Relaxed structures from a DFT study of S substituting for Ni at the coincidence interface of NiAl(110) with O-terminated α-quartz SiO2(0001)

They can include metastable forms and reference structures, such as a clean host or a free molecule. Learned potentials proposed many of the starting structures, and made any amorphous part.

A slab (Al92Ni91O96SSi40, net moment 1.6 μB), relaxed in r2SCAN with the first 54 atoms held:
320
Lattice="8.5906 0 0 0 20.2483 0 0 0 36.5" pbc="T T F"
Si 1.721 12.199 15.049
O 2.204 10.683 15.067
Si 1.805 7.101 15.336
Si 5.924 9.851 15.316
Si 1.688 17.089 15.341
Si 6.051 14.707 15.378
Si 6.151 19.43 15.353
Si 1.35 2.234 15.541
Si 5.831 4.633 15.468
O 5.475 0.411 16.125
O 1.165 8.38 16.137
O 6.087 8.532 16.229
O 5.422 11.062 16.289
O 6.557 13.489 16.318
O 2.344 15.921 16.283
O 1.01 3.581 16.354
O 2.326 6.003 16.386
O 5.229 15.69 16.383
O 0.728 17.831 16.438
O 6.41 18.176 16.367
O 6.87 3.853 16.504
Al 2.36 9.73 16.47
O 1.416 0.973 16.603
O 4.889 5.296 16.65
O 1.46 12.817 16.575
Al 8.49 4.444 17.481
Al 3.287 5 17.531
Al 5.874 12.322 17.498
Al 5.809 16.915 17.548
Al 3.006 16.685 17.829
Al 0.069 16.781 17.811
Al 0.117 0.612 17.944
Al 2.833 0.674 17.907
Al 5.644 0.659 17.853
Al 0.334 8.46 17.875
Al 0.188 12.48 17.932
Al 2.891 12.56 17.924
Ni 1.487 14.754 17.912
Al 5.774 8.43 17.958
Ni 4.417 14.513 18.017
Ni 7.367 14.653 18.017
Al 5.869 4.613 18.116
Ni 4.17 10.477 18.078
Ni 1.561 18.764 18.133
Ni 7.201 18.951 18.122
Ni 7.101 2.482 18.219
Ni 1.925 3.15 18.195
Ni 1.363 6.28 18.234
Ni 4.206 18.799 18.171
Ni 4.3 2.659 18.31
Ni 7.466 6.517 18.319
Ni 7.521 10.481 18.267
Ni 2.962 8.428 18.371
Ni 1.549 10.507 18.466
O 3.618 18.618 6.504
O 4.514 12.817 6.594
O 8.094 16.005 6.605
O 0.291 10.148 6.721
O 0.011 0.393 6.843
O 4.612 2.854 6.845
O 8.557 5.292 6.85
O 4.348 7.27 6.87
O 5.251 11.876 7.678
O 0.922 4.362 7.765
O 5.014 16.924 7.786
O 0.912 19.724 7.818
O 5.272 1.83 7.906
O 0.965 9.303 7.919
Si 7.527 16.323 8.049
Si 3.849 18.122 8.016
O 5.217 6.63 8.069
Si 4.05 12.869 8.143
Si 8.335 10.337 8.232
O 6.293 17.476 8.169
Si 8.288 0.369 8.43
Si 4.066 2.82 8.366
Si 8.296 5.2 8.44
Si 3.971 7.627 8.402
O 2.628 12.287 8.579
O 6.916 9.771 8.678
O 6.962 14.954 8.742
O 2.581 17.401 8.699
O 2.62 2.28 8.757
O 7.056 4.423 9.072
O 2.669 7.04 9.105
O 4.365 9.041 9.066
O 0.115 11.643 9.105
O 4.423 14.099 9.107
O 8.554 17.044 9.089
O 4.404 19.227 9.071
O 7.015 19.92 9.057
O 0.128 1.6 9.386
O 4.447 3.98 9.424
O 0.092 6.423 9.422
Si 5.734 9.573 9.749
Si 1.529 12.128 9.747
Si 5.807 14.618 9.795
Si 1.383 17.335 9.763
Si 5.695 19.638 9.929
Si 1.565 2.074 9.953
Si 5.846 4.386 10.13
Si 1.427 6.998 10.13
O 5.404 10.953 10.512
O 1.347 13.518 10.524
O 1.288 18.725 10.61
O 5.352 0.792 10.682
O 1.102 8.477 10.688
O 5.47 15.914 10.69
O 1.327 3.461 10.763
O 5.669 5.838 10.816
O 6.234 8.461 10.814
O 2.006 10.987 10.791
O 6.307 13.433 10.78
O 1.712 16.149 10.816
O 2.147 0.959 10.963
O 6.001 18.516 11.058
O 6.157 3.275 11.268
O 1.823 5.999 11.357
Si 1.655 9.666 11.636
Si 5.829 12.111 11.555
Si 1.588 14.736 11.551
Si 6.063 7.13 11.69
Si 5.788 17.074 11.746
Si 1.777 19.814 11.689
Si 5.725 1.824 11.849
Si 1.515 4.524 11.953
O 3.014 9.156 12.33
O 2.978 14.537 12.371
O 7.461 6.893 12.469
O 7.065 11.631 12.46
O 4.532 12.421 12.476
O 0.285 14.746 12.535
O 3.07 19.316 12.513
O 7.151 16.767 12.577
O 4.381 2.007 12.743
O 0.518 10.003 12.729
O 4.487 17.106 12.729
O 0.58 20.116 12.729
O 6.928 1.28 12.767
O 0.125 4.592 12.815
O 4.872 7.338 12.763
O 2.749 4.113 12.926
Si 3.886 13.626 13.338
Si 3.948 8.472 13.431
Si 8.174 15.881 13.443
Si 8.122 11.023 13.493
Si 3.876 18.369 13.533
Si 8.121 0.66 13.641
Si 8.047 5.869 13.561
Si 3.683 3.058 13.719
O 0.822 16.733 14.042
O 4.851 9.607 14.132
O 5.101 14.361 14.114
O 5.176 19.107 14.118
O 0.359 12.251 14.18
O 0.23 1.899 14.435
O 0.664 6.549 14.374
O 4.874 3.827 14.5
O 2.901 13.115 14.499
O 6.825 5.527 14.576
O 3.068 7.731 14.569
O 7.354 10.218 14.66
O 7.587 19.859 14.744
O 2.796 2.309 14.84
O 7.402 15.331 14.755
O 2.925 17.974 14.787
Ni 7.177 16.689 19.724
Ni 4.48 12.613 19.767
Ni 7.212 12.616 19.825
Ni 1.527 16.649 19.849
Ni 4.454 16.679 19.777
Ni 7.223 0.533 19.93
Al 0.12 14.62 19.901
Al 2.966 14.635 19.87
Al 5.849 14.644 19.898
Ni 1.518 0.437 19.989
Ni 4.361 0.493 19.998
Al 0.158 2.537 19.963
Ni 7.343 4.528 20.022
Ni 4.304 4.555 20.018
Al 5.813 6.527 20.041
Al 2.988 6.61 20.006
Ni 7.272 8.546 19.997
Al 5.836 10.586 19.98
Ni 1.552 12.591 20.018
Al 0.064 18.698 19.986
Al 5.801 18.743 19.991
Al 5.798 2.543 20.133
Ni 1.554 4.576 20.138
Ni 4.518 8.576 20.128
Al 2.921 18.69 20.058
Al 2.915 2.48 20.179
Al 0.159 6.57 20.216
Ni 1.479 8.595 20.245
Al 0.074 10.596 20.237
Al 3.062 10.555 20.167
Ni 1.548 14.635 21.881
Ni 7.237 14.644 21.915
Ni 4.416 14.655 21.893
Al 0.069 16.652 21.898
Al 2.979 16.655 21.904
Al 5.831 16.672 21.91
Al 0.079 0.469 22.004
Al 5.827 0.475 22.025
Ni 7.29 2.493 22.037
Al 0.077 12.639 22.008
Al 3.019 12.631 21.991
Al 5.818 12.633 21.951
Ni 1.489 18.677 22.013
Ni 4.406 18.683 21.999
Ni 7.246 18.685 22.008
Al 2.949 0.461 22.057
Ni 1.481 2.489 22.091
Ni 4.39 2.504 22.097
Al 0.109 4.526 22.117
Al 2.951 4.53 22.113
Al 5.84 4.521 22.068
Ni 4.405 6.533 22.05
Ni 7.242 6.527 22.093
Ni 1.581 6.563 22.142
Al 2.997 8.567 22.131
Al 5.865 8.558 22.102
Ni 1.57 10.608 22.13
Ni 4.456 10.592 22.109
Ni 7.199 10.622 22.109
Al 0.073 8.573 22.153
Al 0.103 14.639 23.941
Al 2.97 14.644 23.943
Ni 1.539 16.662 23.906
Ni 1.559 12.61 24.014
Ni 7.216 12.628 24.032
Al 5.815 14.654 23.956
Ni 4.404 16.689 23.975
Ni 7.233 16.664 23.993
Al 0.094 18.691 24.02
Al 2.949 18.705 24.006
Al 5.825 18.693 24.034
Ni 1.495 0.499 24.051
Ni 4.425 0.485 24.061
Ni 7.258 0.47 24.055
Al 0.083 2.517 24.127
Al 2.949 2.502 24.1
Al 5.866 2.494 24.104
Ni 4.396 4.507 24.083
Al 0.098 6.549 24.15
Al 5.835 6.539 24.125
Ni 4.423 8.557 24.12
Al 0.092 10.605 24.09
Al 2.984 10.593 24.102
Al 5.832 10.604 24.128
Ni 4.416 12.614 24.091
Ni 1.524 4.544 24.163
Ni 7.281 4.535 24.15
Al 2.98 6.545 24.152
Ni 1.523 8.577 24.154
Ni 7.261 8.572 24.154
Ni 7.282 14.667 25.937
Al 0.175 16.655 25.921
Al 2.953 0.479 26.032
Al 0.088 12.623 25.982
Ni 1.541 14.614 25.967
Ni 4.352 14.678 25.953
Al 2.912 16.666 25.961
Ni 4.329 18.686 26.01
Ni 7.3 18.66 26.031
Al 5.848 0.404 26.113
Al 0.107 0.474 26.06
Ni 1.526 2.518 26.136
Ni 4.428 2.466 26.082
Al 3.015 4.52 26.14
Al 5.815 4.519 26.081
Ni 4.419 6.556 26.145
Al 2.985 8.577 26.109
Al 5.809 8.595 26.137
Ni 1.52 10.584 26.103
Ni 4.394 10.613 26.093
Ni 7.268 10.598 26.108
Al 2.987 12.618 26.099
Al 5.787 16.66 26.084
Ni 1.536 18.71 26.054
Ni 7.287 2.534 26.225
Al 0.116 4.561 26.234
Ni 1.538 6.562 26.18
Ni 7.234 6.56 26.182
Al 0.101 8.543 26.178
Al 5.778 12.699 26.195
Ni 7.459 16.646 27.847
Ni 1.47 12.64 27.915
Ni 7.344 12.608 27.933
Ni 5.877 14.738 27.949
Ni 4.192 16.558 27.943
Ni 1.579 0.423 27.974
Ni 4.326 0.378 28.015
Ni 7.329 0.499 28.05
Ni 1.485 16.655 28.029
Ni 5.791 18.508 27.962
Ni 1.758 4.459 28.124
Ni 4.521 4.549 28.092
Ni 1.593 8.628 28.065
Ni 7.254 8.63 28.082
Ni 4.332 8.744 28.065
Al 0.064 14.583 28.054
Al 2.979 14.556 28.074
Al 0.068 18.749 28.104
Al 5.721 2.326 28.179
Al 3.027 2.438 28.188
Al 2.94 6.589 28.243
Al 5.853 10.65 28.153
Al 0.109 10.653 28.219
Al 2.934 10.715 28.17
Al 3.007 18.625 28.169
Al 0.199 2.411 28.267
Ni 0.019 6.293 28.285
Al 5.716 6.8 28.257
Al 6.918 4.576 28.548
Al 5.868 16.699 29.572
S 0.248 4.402 29.74
Al 5.864 19.951 29.698
Al 0.144 8.077 29.765
Al 8.582 16.66 29.952

A slab (Al92Ni92O96Si40, net moment 1.6 μB), relaxed in r2SCAN with the first 54 atoms held:
320
Lattice="8.5906 0 0 0 20.2483 0 0 0 36.5" pbc="T T F"
Si 1.721 12.199 15.049
O 2.204 10.683 15.067
Si 1.805 7.101 15.336
Si 5.924 9.851 15.316
Si 1.688 17.089 15.341
Si 6.051 14.707 15.378
Si 6.151 19.43 15.353
Si 1.35 2.234 15.541
Si 5.831 4.633 15.468
O 5.475 0.411 16.125
O 1.165 8.38 16.137
O 6.087 8.532 16.229
O 5.422 11.062 16.289
O 6.557 13.489 16.318
O 2.344 15.921 16.283
O 1.01 3.581 16.354
O 2.326 6.003 16.386
O 5.229 15.69 16.383
O 0.728 17.831 16.438
O 6.41 18.176 16.367
O 6.87 3.853 16.504
Al 2.36 9.73 16.47
O 1.416 0.973 16.603
O 4.889 5.296 16.65
O 1.46 12.817 16.575
Al 8.49 4.444 17.481
Al 3.287 5 17.531
Al 5.874 12.322 17.498
Al 5.809 16.915 17.548
Al 3.006 16.685 17.829
Al 0.069 16.781 17.811
Al 0.117 0.612 17.944
Al 2.833 0.674 17.907
Al 5.644 0.659 17.853
Al 0.334 8.46 17.875
Al 0.188 12.48 17.932
Al 2.891 12.56 17.924
Ni 1.487 14.754 17.912
Al 5.774 8.43 17.958
Ni 4.417 14.513 18.017
Ni 7.367 14.653 18.017
Al 5.869 4.613 18.116
Ni 4.17 10.477 18.078
Ni 1.561 18.764 18.133
Ni 7.201 18.951 18.122
Ni 7.101 2.482 18.219
Ni 1.925 3.15 18.195
Ni 1.363 6.28 18.234
Ni 4.206 18.799 18.171
Ni 4.3 2.659 18.31
Ni 7.466 6.517 18.319
Ni 7.521 10.481 18.267
Ni 2.962 8.428 18.371
Ni 1.549 10.507 18.466
O 3.619 18.618 6.503
O 4.514 12.818 6.594
O 8.094 16.004 6.606
O 0.291 10.149 6.721
O 0.01 0.394 6.843
O 4.613 2.854 6.846
O 8.557 5.292 6.85
O 4.348 7.27 6.87
O 5.251 11.876 7.678
O 0.923 4.362 7.766
O 5.014 16.924 7.787
O 0.912 19.724 7.816
O 5.272 1.83 7.907
O 0.965 9.304 7.918
Si 7.527 16.323 8.05
Si 3.85 18.122 8.016
O 5.217 6.63 8.069
Si 4.05 12.869 8.143
Si 8.335 10.337 8.232
O 6.293 17.476 8.17
Si 8.288 0.369 8.429
Si 4.066 2.82 8.366
Si 8.296 5.2 8.441
Si 3.971 7.627 8.402
O 2.628 12.287 8.579
O 6.916 9.771 8.678
O 6.962 14.954 8.742
O 2.581 17.401 8.699
O 2.621 2.279 8.757
O 7.056 4.423 9.072
O 2.669 7.04 9.105
O 4.365 9.041 9.066
O 0.115 11.643 9.106
O 4.423 14.099 9.107
O 8.554 17.044 9.089
O 4.404 19.228 9.071
O 7.015 19.92 9.057
O 0.129 1.6 9.385
O 4.447 3.98 9.425
O 0.092 6.423 9.422
Si 5.734 9.573 9.749
Si 1.529 12.128 9.747
Si 5.807 14.618 9.795
Si 1.383 17.335 9.763
Si 5.695 19.638 9.929
Si 1.565 2.074 9.953
Si 5.846 4.386 10.131
Si 1.427 6.998 10.13
O 5.404 10.953 10.512
O 1.347 13.518 10.525
O 1.288 18.725 10.61
O 5.352 0.792 10.682
O 1.101 8.477 10.689
O 5.47 15.913 10.69
O 1.327 3.461 10.762
O 5.669 5.838 10.816
O 6.234 8.461 10.813
O 2.007 10.987 10.79
O 6.307 13.432 10.78
O 1.712 16.149 10.815
O 2.146 0.959 10.963
O 6.001 18.515 11.057
O 6.157 3.275 11.268
O 1.823 5.999 11.357
Si 1.655 9.666 11.636
Si 5.829 12.111 11.555
Si 1.588 14.736 11.551
Si 6.063 7.13 11.69
Si 5.788 17.075 11.746
Si 1.777 19.814 11.689
Si 5.725 1.824 11.849
Si 1.515 4.524 11.953
O 3.014 9.156 12.33
O 2.977 14.537 12.372
O 7.461 6.893 12.469
O 7.064 11.631 12.46
O 4.531 12.422 12.476
O 0.285 14.746 12.535
O 3.07 19.316 12.512
O 7.15 16.767 12.577
O 4.381 2.006 12.743
O 0.517 10.003 12.728
O 4.487 17.106 12.729
O 0.58 20.116 12.73
O 6.929 1.28 12.767
O 0.125 4.592 12.815
O 4.872 7.339 12.763
O 2.749 4.112 12.925
Si 3.886 13.626 13.338
Si 3.948 8.473 13.431
Si 8.174 15.881 13.444
Si 8.121 11.024 13.493
Si 3.876 18.369 13.533
Si 8.121 0.66 13.641
Si 8.047 5.869 13.561
Si 3.683 3.058 13.72
O 0.822 16.733 14.042
O 4.851 9.607 14.132
O 5.102 14.361 14.113
O 5.176 19.108 14.118
O 0.359 12.251 14.18
O 0.23 1.899 14.435
O 0.664 6.548 14.374
O 4.873 3.827 14.499
O 2.901 13.115 14.5
O 6.825 5.526 14.576
O 3.068 7.731 14.57
O 7.354 10.219 14.66
O 7.587 19.859 14.744
O 2.796 2.309 14.84
O 7.402 15.331 14.755
O 2.925 17.975 14.787
Ni 7.177 16.691 19.717
Ni 4.483 12.616 19.765
Ni 7.211 12.618 19.822
Ni 1.524 16.649 19.85
Ni 4.455 16.68 19.78
Ni 7.224 0.535 19.931
Al 0.119 14.62 19.902
Al 2.965 14.636 19.872
Al 5.851 14.646 19.9
Ni 1.518 0.436 19.987
Ni 4.362 0.493 19.995
Al 0.159 2.54 19.967
Ni 7.34 4.531 20.025
Ni 4.3 4.555 20.021
Al 5.809 6.529 20.035
Al 2.986 6.612 20.002
Ni 7.272 8.545 19.995
Al 5.837 10.589 19.985
Ni 1.55 12.59 20.02
Al 0.062 18.7 19.987
Al 5.804 18.745 19.992
Al 5.797 2.545 20.135
Ni 1.559 4.575 20.143
Ni 4.516 8.581 20.124
Al 2.92 18.69 20.056
Al 2.914 2.479 20.179
Al 0.162 6.57 20.214
Ni 1.478 8.598 20.242
Al 0.071 10.597 20.238
Al 3.062 10.561 20.166
Ni 1.543 14.637 21.887
Ni 7.241 14.645 21.918
Ni 4.421 14.657 21.896
Al 0.067 16.657 21.898
Al 2.98 16.655 21.903
Al 5.839 16.675 21.91
Al 0.083 0.479 22.008
Al 5.826 0.48 22.026
Ni 7.288 2.51 22.041
Ni 4.393 6.54 22.036
Al 0.071 12.638 22.011
Al 3.021 12.637 21.989
Al 5.823 12.632 21.956
Ni 1.49 18.68 22.011
Ni 4.407 18.677 21.993
Ni 7.249 18.702 22.016
Al 2.949 0.461 22.054
Ni 1.493 2.499 22.1
Ni 4.383 2.498 22.098
Al 0.115 4.53 22.119
Al 2.959 4.53 22.13
Al 5.823 4.521 22.069
Ni 7.239 6.523 22.077
Ni 1.589 6.564 22.141
Al 2.992 8.574 22.13
Al 5.856 8.561 22.099
Ni 1.571 10.617 22.129
Ni 4.45 10.598 22.112
Ni 7.201 10.608 22.121
Al 0.08 8.572 22.153
Al 0.103 14.644 23.945
Al 2.971 14.649 23.943
Ni 1.539 16.668 23.905
Ni 1.56 12.62 24.009
Al 5.822 14.654 23.96
Ni 4.409 16.686 23.97
Ni 7.238 16.673 23.999
Al 0.1 18.7 24.023
Al 2.954 18.703 24.002
Al 5.826 18.697 24.028
Ni 1.515 0.499 24.058
Ni 4.412 0.485 24.06
Ni 7.258 0.477 24.058
Al 0.093 2.518 24.112
Al 2.961 2.507 24.123
Al 5.842 2.496 24.099
Ni 4.397 4.501 24.136
Ni 7.258 4.534 24.131
Al 5.794 6.539 24.077
Al 0.114 6.551 24.131
Ni 4.396 8.569 24.129
Ni 7.259 8.575 24.132
Al 0.095 10.601 24.095
Al 2.976 10.6 24.108
Al 5.827 10.608 24.128
Ni 4.412 12.623 24.09
Ni 7.219 12.619 24.051
Ni 1.544 4.543 24.185
Al 2.984 6.543 24.157
Ni 1.534 8.582 24.17
Ni 7.293 14.669 25.947
Al 0.184 16.659 25.925
Ni 7.169 6.589 26.004
Al 0.099 12.624 25.988
Ni 1.546 14.613 25.968
Ni 4.351 14.677 25.953
Al 2.918 16.667 25.959
Ni 1.553 18.712 26.05
Ni 4.338 18.688 25.998
Ni 7.301 18.658 26.027
Al 5.832 0.407 26.102
Al 0.117 0.469 26.071
Al 2.969 0.494 26.051
Ni 1.522 2.53 26.137
Ni 7.265 2.474 26.109
Al 5.804 8.604 26.11
Ni 1.513 10.576 26.106
Ni 4.386 10.612 26.09
Ni 7.268 10.612 26.104
Al 2.988 12.612 26.109
Al 5.789 16.656 26.084
Ni 4.436 2.497 26.15
Al 2.994 4.514 26.234
Al 5.867 4.519 26.157
Al 0.069 4.569 26.194
Ni 1.596 6.54 26.179
Ni 4.417 6.537 26.168
Al 0.095 8.522 26.206
Al 2.974 8.57 26.163
Al 5.78 12.708 26.196
Ni 7.463 16.646 27.849
Ni 1.472 12.62 27.924
Ni 7.356 12.617 27.936
Ni 4.194 16.558 27.942
Ni 1.62 0.409 27.982
Ni 7.262 0.444 28.025
Ni 4.363 0.456 28.039
Ni 8.464 6.484 27.999
Ni 5.879 14.742 27.954
Ni 1.499 16.667 28.032
Ni 5.788 18.511 27.95
Ni 1.454 4.445 28.148
Ni 4.579 4.536 28.128
Ni 4.412 8.712 28.068
Ni 7.18 8.743 28.074
Al 0.084 14.588 28.061
Al 2.981 14.555 28.076
Al 0.087 18.75 28.092
Al 0.169 2.332 28.226
Al 5.842 2.426 28.216
Al 2.989 2.503 28.238
Al 5.888 6.702 28.193
Ni 1.575 8.533 28.152
Al 0.115 10.633 28.234
Al 2.923 10.652 28.164
Al 5.82 10.714 28.152
Al 3.054 18.649 28.168
Al 3.071 6.55 28.267
Al 7.412 4.564 28.75
Al 5.869 16.716 29.574
Al 5.83 19.91 29.722
Ni 1.309 6.19 29.751
Al 8.506 8.017 29.808
Al 8.588 16.675 29.95

A slab (Al92Ni91O96SSi40, net moment 2 μB), relaxed in r2SCAN with the first 54 atoms held:
320
Lattice="8.5906 0 0 0 20.2483 0 0 0 36.5" pbc="T T F"
Si 1.721 12.199 15.049
O 2.204 10.683 15.067
Si 1.805 7.101 15.336
Si 5.924 9.851 15.316
Si 1.688 17.089 15.341
Si 6.051 14.707 15.378
Si 6.151 19.43 15.353
Si 1.35 2.234 15.541
Si 5.831 4.633 15.468
O 5.475 0.411 16.125
O 1.165 8.38 16.137
O 6.087 8.532 16.229
O 5.422 11.062 16.289
O 6.557 13.489 16.318
O 2.344 15.921 16.283
O 1.01 3.581 16.354
O 2.326 6.003 16.386
O 5.229 15.69 16.383
O 0.728 17.831 16.438
O 6.41 18.176 16.367
O 6.87 3.853 16.504
Al 2.36 9.73 16.47
O 1.416 0.973 16.603
O 4.889 5.296 16.65
O 1.46 12.817 16.575
Al 8.49 4.444 17.481
Al 3.287 5 17.531
Al 5.874 12.322 17.498
Al 5.809 16.915 17.548
Al 3.006 16.685 17.829
Al 0.069 16.781 17.811
Al 0.117 0.612 17.944
Al 2.833 0.674 17.907
Al 5.644 0.659 17.853
Al 0.334 8.46 17.875
Al 0.188 12.48 17.932
Al 2.891 12.56 17.924
Ni 1.487 14.754 17.912
Al 5.774 8.43 17.958
Ni 4.417 14.513 18.017
Ni 7.367 14.653 18.017
Al 5.869 4.613 18.116
Ni 4.17 10.477 18.078
Ni 1.561 18.764 18.133
Ni 7.201 18.951 18.122
Ni 7.101 2.482 18.219
Ni 1.925 3.15 18.195
Ni 1.363 6.28 18.234
Ni 4.206 18.799 18.171
Ni 4.3 2.659 18.31
Ni 7.466 6.517 18.319
Ni 7.521 10.481 18.267
Ni 2.962 8.428 18.371
Ni 1.549 10.507 18.466
O 3.62 18.621 6.503
O 4.515 12.818 6.595
O 8.094 16.005 6.605
O 0.29 10.149 6.72
O 0.005 0.395 6.842
O 4.614 2.853 6.846
O 8.557 5.29 6.85
O 4.348 7.27 6.87
O 5.252 11.876 7.678
O 0.922 4.361 7.766
O 5.013 16.925 7.785
O 0.908 19.724 7.814
O 5.273 1.829 7.908
O 0.965 9.303 7.918
Si 7.526 16.323 8.049
Si 3.849 18.123 8.015
O 5.217 6.63 8.069
Si 4.05 12.869 8.144
Si 8.335 10.336 8.232
O 6.292 17.476 8.167
Si 8.286 0.369 8.428
Si 4.067 2.819 8.366
Si 8.296 5.2 8.441
Si 3.971 7.627 8.402
O 2.628 12.286 8.579
O 6.916 9.771 8.678
O 6.96 14.955 8.741
O 2.579 17.402 8.697
O 2.621 2.278 8.757
O 7.056 4.422 9.072
O 2.668 7.04 9.105
O 4.365 9.041 9.066
O 0.115 11.642 9.106
O 4.423 14.099 9.108
O 8.552 17.044 9.09
O 4.402 19.227 9.072
O 7.014 19.921 9.058
O 0.129 1.6 9.384
O 4.447 3.979 9.424
O 0.092 6.423 9.422
Si 5.734 9.573 9.749
Si 1.529 12.127 9.747
Si 5.807 14.618 9.795
Si 1.382 17.335 9.762
Si 5.694 19.639 9.93
Si 1.565 2.074 9.952
Si 5.846 4.386 10.131
Si 1.427 6.998 10.13
O 5.404 10.954 10.512
O 1.347 13.517 10.525
O 1.287 18.724 10.611
O 5.351 0.793 10.682
O 1.101 8.476 10.689
O 5.471 15.914 10.69
O 1.327 3.46 10.762
O 5.669 5.838 10.816
O 6.233 8.461 10.814
O 2.007 10.985 10.79
O 6.307 13.433 10.78
O 1.713 16.148 10.813
O 2.147 0.958 10.962
O 6 18.516 11.058
O 6.157 3.275 11.269
O 1.823 5.998 11.356
Si 1.655 9.666 11.636
Si 5.829 12.112 11.555
Si 1.589 14.736 11.551
Si 6.063 7.13 11.69
Si 5.788 17.075 11.746
Si 1.777 19.813 11.688
Si 5.725 1.824 11.85
Si 1.515 4.523 11.953
O 3.014 9.155 12.33
O 2.978 14.537 12.372
O 7.461 6.892 12.469
O 7.064 11.631 12.46
O 4.531 12.422 12.475
O 0.285 14.747 12.534
O 3.071 19.315 12.512
O 7.151 16.767 12.577
O 4.382 2.006 12.744
O 0.518 10.004 12.728
O 4.488 17.105 12.73
O 0.581 20.116 12.73
O 6.929 1.279 12.766
O 0.125 4.592 12.814
O 4.873 7.338 12.764
O 2.749 4.112 12.925
Si 3.886 13.626 13.338
Si 3.949 8.472 13.431
Si 8.174 15.881 13.443
Si 8.122 11.023 13.493
Si 3.876 18.368 13.533
Si 8.122 0.66 13.641
Si 8.047 5.868 13.561
Si 3.683 3.058 13.72
O 0.822 16.733 14.042
O 4.851 9.607 14.132
O 5.101 14.361 14.114
O 5.176 19.107 14.118
O 0.358 12.251 14.18
O 0.23 1.9 14.435
O 0.665 6.548 14.374
O 4.873 3.827 14.5
O 2.901 13.115 14.499
O 6.825 5.526 14.576
O 3.069 7.731 14.57
O 7.354 10.218 14.66
O 7.588 19.859 14.744
O 2.796 2.309 14.84
O 7.402 15.331 14.754
O 2.925 17.974 14.787
Ni 7.178 16.69 19.719
Ni 4.483 12.616 19.761
Ni 7.216 12.616 19.826
Ni 4.454 16.68 19.785
Ni 7.219 0.535 19.927
Al 0.122 14.624 19.9
Al 2.964 14.639 19.874
Al 5.852 14.647 19.9
Ni 1.526 16.654 19.857
Ni 1.515 0.438 19.987
Ni 4.363 0.493 19.996
Al 0.158 2.541 19.961
Ni 7.338 4.53 20.022
Ni 4.298 4.556 20.016
Al 5.81 6.529 20.038
Al 2.989 6.612 20.006
Ni 7.272 8.546 19.998
Al 5.837 10.589 19.976
Ni 1.551 12.592 20.015
Al 0.059 18.699 19.988
Al 5.804 18.741 19.995
Al 5.794 2.547 20.13
Ni 1.559 4.577 20.14
Ni 4.517 8.583 20.129
Al 2.922 18.69 20.064
Al 2.914 2.479 20.179
Al 0.156 6.569 20.217
Ni 1.478 8.589 20.241
Al 0.077 10.594 20.235
Al 3.06 10.559 20.166
Al 5.823 12.636 21.94
Ni 1.539 14.638 21.889
Ni 7.256 14.645 21.914
Ni 4.415 14.663 21.891
Al 0.07 16.656 21.912
Al 2.973 16.659 21.925
Al 5.841 16.672 21.92
Al 0.069 0.475 22.007
Al 2.944 0.456 22.044
Al 5.833 0.474 22.026
Ni 7.282 2.508 22.025
Ni 4.406 6.542 22.05
Al 0.084 12.639 22.011
Al 3.015 12.636 21.985
Ni 1.47 18.681 22.015
Ni 4.421 18.672 22.008
Ni 7.248 18.694 22.027
Ni 1.48 2.492 22.088
Ni 4.392 2.487 22.096
Al 0.104 4.528 22.113
Al 2.967 4.528 22.126
Al 5.824 4.521 22.072
Ni 7.229 6.528 22.093
Ni 1.59 6.555 22.135
Al 2.996 8.57 22.13
Al 5.863 8.563 22.105
Ni 1.569 10.609 22.128
Ni 4.457 10.6 22.102
Ni 7.205 10.62 22.101
Al 0.079 8.572 22.153
Al 2.956 14.656 23.934
Al 5.838 14.657 23.929
Ni 1.496 0.486 24.04
Ni 4.412 0.468 24.037
Ni 1.56 12.628 24.029
Ni 4.422 12.617 24.05
Ni 7.225 12.625 24.028
Al 0.112 14.648 23.97
Ni 1.514 16.666 23.954
Ni 4.421 16.68 24.001
Ni 7.252 16.662 24.024
Al 0.094 18.686 24.049
Al 2.937 18.689 23.973
Ni 7.25 0.462 24.081
Al 0.079 2.512 24.1
Al 2.951 2.505 24.09
Al 5.843 2.485 24.102
Ni 4.418 4.491 24.144
Ni 7.248 4.536 24.146
Al 2.997 6.543 24.147
Al 5.816 6.542 24.136
Al 0.101 6.552 24.124
Ni 4.415 8.567 24.131
Ni 7.264 8.573 24.148
Al 0.099 10.606 24.091
Al 2.983 10.599 24.092
Al 5.838 10.604 24.118
Al 5.84 18.687 24.058
Ni 1.524 4.542 24.151
Ni 1.536 8.575 24.157
Ni 4.382 14.675 25.851
Ni 7.26 14.659 25.944
Ni 4.282 18.722 25.934
Al 2.934 0.506 25.998
Al 0.101 12.652 25.991
Ni 1.571 14.648 26.034
Al 0.119 16.654 26.035
Al 2.976 16.665 26.007
Al 5.838 0.414 26.136
Al 0.109 0.474 26.07
Ni 1.517 2.518 26.103
Ni 4.399 2.492 26.122
Ni 7.261 2.491 26.122
Al 2.969 4.53 26.148
Ni 1.561 6.57 26.129
Ni 7.241 6.562 26.127
Al 2.985 8.594 26.135
Al 5.82 8.594 26.138
Ni 1.525 10.611 26.098
Ni 4.399 10.611 26.076
Ni 7.273 10.62 26.097
Al 2.993 12.618 26.069
Ni 1.595 18.691 26.056
Ni 7.325 18.677 26.079
Al 5.822 4.529 26.179
Al 0.099 4.556 26.175
Ni 4.4 6.567 26.205
Al 0.102 8.559 26.184
Al 5.777 12.68 26.163
Al 5.798 16.689 26.164
Ni 7.348 12.637 27.917
Ni 1.49 12.713 27.921
Ni 5.756 14.645 27.877
Ni 5.663 18.682 27.904
Ni 1.577 0.489 27.964
Ni 4.259 0.589 27.965
Al 3.201 14.524 28.021
Ni 1.567 16.503 27.97
Ni 7.369 0.39 28.094
Ni 1.545 4.515 28.068
Ni 7.259 4.492 28.144
Ni 0.103 6.501 28.102
Ni 1.572 8.67 28.088
Ni 4.386 8.689 28.069
Ni 7.239 8.689 28.087
Al 5.84 10.68 28.143
Al 8.564 14.665 28.119
Ni 7.34 16.748 28.081
Al 0.266 18.679 28.057
Al 0.11 2.475 28.222
Al 5.842 2.455 28.167
Al 2.951 2.562 28.239
Ni 4.367 4.623 28.158
Al 5.918 6.67 28.227
Al 0.125 10.699 28.217
Al 2.957 10.714 28.152
Al 3.106 18.752 28.155
Al 2.87 6.612 28.27
Al 5.004 16.589 28.873
Al 5.596 0.113 29.732
S 2.905 17.009 29.701
Al 0.1 8.029 29.784
Al 7.053 18.303 29.849
Al 5.824 4.537 29.987
